Relaxed point defects in FePtSb4 (P21/c)

Each is one defect in a periodic cell, named by the atoms that it adds and removes. Nearby atoms may have rearranged, and its site needn't be the most stable one. Unless it was free, the lattice is the bulk crystal's, which may come from another functional.

One Fe vacancy (Fe7Pt8Sb32, net moment 1.5 μB), relaxed in r2SCAN:
47
Lattice="-2.6168 -6.5271 6.1262 -2.6168 6.5271 6.1262 -15.9837 0 6.0672" pbc="T T T"
Fe -1.308 -3.264 3.063
Pt -4.665 0.006 3.057
Fe -1.308 3.264 3.063
Sb -2.2 0.953 3.705
Sb -8.451 -2.299 5.446
Sb -11.668 -0.846 5.527
Sb -4.984 -0.84 5.571
Pt -5.986 -3.242 6.112
Fe -9.317 0.003 6.089
Fe -2.617 0 6.126
Pt -5.963 3.269 6.13
Sb -13.762 0.855 6.497
Sb -6.976 0.85 6.718
Sb -10.184 2.305 6.745
Sb -3.527 -4.161 6.775
Sb -3.511 2.29 6.793
Sb -16.467 -0.973 8.479
Sb -9.695 -0.937 8.536
Sb -9.742 5.57 8.507
Sb -12.938 -2.393 8.576
Sb -6.274 -2.407 8.642
Sb -12.951 4.112 8.579
Sb -6.298 4.109 8.644
Pt -14.004 -0.002 9.046
Fe -10.599 -3.257 9.162
Fe -10.618 3.257 9.158
Pt -7.213 0.002 9.274
Sb -14.919 -4.109 9.676
Sb -8.267 -4.112 9.741
Sb -14.944 2.407 9.678
Sb -8.28 2.393 9.743
Sb -11.475 -5.57 9.812
Sb -11.523 0.937 9.784
Sb -4.751 0.973 9.841
Sb -17.706 -2.29 11.526
Sb -17.69 4.161 11.545
Sb -11.034 -2.305 11.575
Sb -14.241 -0.85 11.601
Sb -7.455 -0.855 11.823
Pt -15.254 -3.269 12.19
Fe -11.9 -0.003 12.23
Pt -15.231 3.242 12.208
Sb -16.233 0.84 12.749
Sb -9.549 0.846 12.793
Sb -12.766 2.299 12.874
Sb -19.017 -0.953 14.615
Pt -16.552 -0.006 15.262

One Pt vacancy (Fe8Pt7Sb32), relaxed in r2SCAN:
47
Lattice="-2.6168 -6.5271 6.1262 -2.6168 6.5271 6.1262 -15.9837 0 6.0672" pbc="T T T"
Pt -4.657 0.003 3.046
Sb -2.188 0.949 3.761
Sb -8.413 -2.307 5.403
Sb -11.673 -0.834 5.55
Sb -4.962 -0.856 5.564
Pt -5.945 -3.266 6.125
Fe -9.295 0.002 6.056
Pt -5.972 3.266 6.098
Fe -15.95 -0.013 6.169
Sb -6.955 0.856 6.659
Sb -10.163 2.322 6.696
Sb -3.477 -4.222 6.832
Sb -3.504 2.307 6.82
Sb -13.611 0.85 6.873
Sb -9.742 5.601 8.417
Sb -16.462 -0.987 8.522
Sb -9.729 -0.949 8.462
Sb -6.261 -2.407 8.64
Sb -12.982 -2.33 8.594
Sb -12.971 4.129 8.579
Sb -6.269 4.129 8.609
Fe -10.625 -3.254 9.108
Fe -10.604 3.272 9.106
Fe -17.296 -3.272 9.184
Pt -7.26 -0.003 9.177
Fe -17.275 3.254 9.182
Sb -14.93 -4.129 9.711
Sb -8.273 -4.12 9.71
Sb -14.919 2.33 9.697
Sb -8.265 2.398 9.74
Sb -11.478 -5.568 9.773
Sb -11.439 0.987 9.769
Sb -4.792 0.926 9.933
Sb -14.289 -0.85 11.418
Sb -11.057 -2.305 11.517
Sb -17.737 -2.322 11.594
Sb -17.73 4.204 11.59
Sb -7.557 -0.853 11.705
Fe -11.951 0.013 12.121
Pt -15.259 -3.264 12.208
Fe -18.606 -0.002 12.234
Pt -15.259 3.264 12.208
Sb -16.228 0.834 12.74
Sb -9.594 0.853 12.771
Sb -12.787 2.323 12.827
Sb -19.04 -0.959 14.644
Pt -16.567 0 15.271

One Sb vacancy (Fe8Pt8Sb31, net moment 0.4 μB), relaxed in r2SCAN:
47
Lattice="-2.6168 -6.5271 6.1262 -2.6168 6.5271 6.1262 -15.9837 0 6.0672" pbc="T T T"
Pt -4.644 0.008 3.151
Sb -2.159 0.955 3.744
Sb -11.648 -0.855 5.419
Sb -8.399 -2.395 5.549
Sb -5.011 -0.841 5.654
Fe -9.269 -0.053 6.095
Fe -15.949 0.002 6.103
Fe -2.65 0.012 6.133
Pt -5.96 -3.291 6.178
Pt -5.931 3.292 6.211
Sb -13.574 0.883 6.538
Sb -3.481 -4.218 6.806
Sb -6.984 0.915 6.754
Sb -3.459 2.325 6.83
Sb -12.948 4.113 8.432
Sb -12.94 -2.418 8.478
Sb -16.442 -0.959 8.479
Sb -9.7 5.613 8.529
Sb -9.713 -0.955 8.561
Sb -6.274 -2.416 8.692
Sb -6.268 4.127 8.724
Pt -13.969 -0.013 9.018
Fe -17.278 -3.265 9.16
Fe -10.617 -3.27 9.185
Fe -17.284 3.262 9.151
Pt -7.26 -0.002 9.256
Fe -10.636 3.288 9.263
Sb -14.916 2.41 9.589
Sb -14.883 -4.118 9.66
Sb -11.529 -5.574 9.791
Sb -8.274 -4.118 9.809
Sb -11.548 0.902 9.79
Sb -8.278 2.402 9.755
Sb -4.774 0.946 9.882
Sb -17.824 -2.287 11.52
Sb -10.891 -2.215 11.472
Sb -14.263 -0.892 11.533
Sb -17.746 4.219 11.542
Sb -7.558 -0.831 11.774
Pt -15.38 -3.213 12.071
Pt -15.267 3.259 12.085
Fe -11.913 -0.059 12.222
Sb -16.24 0.841 12.649
Sb -9.58 0.841 12.877
Sb -12.848 2.297 12.885
Sb -19.064 -0.954 14.592
Pt -16.572 -0.012 15.148
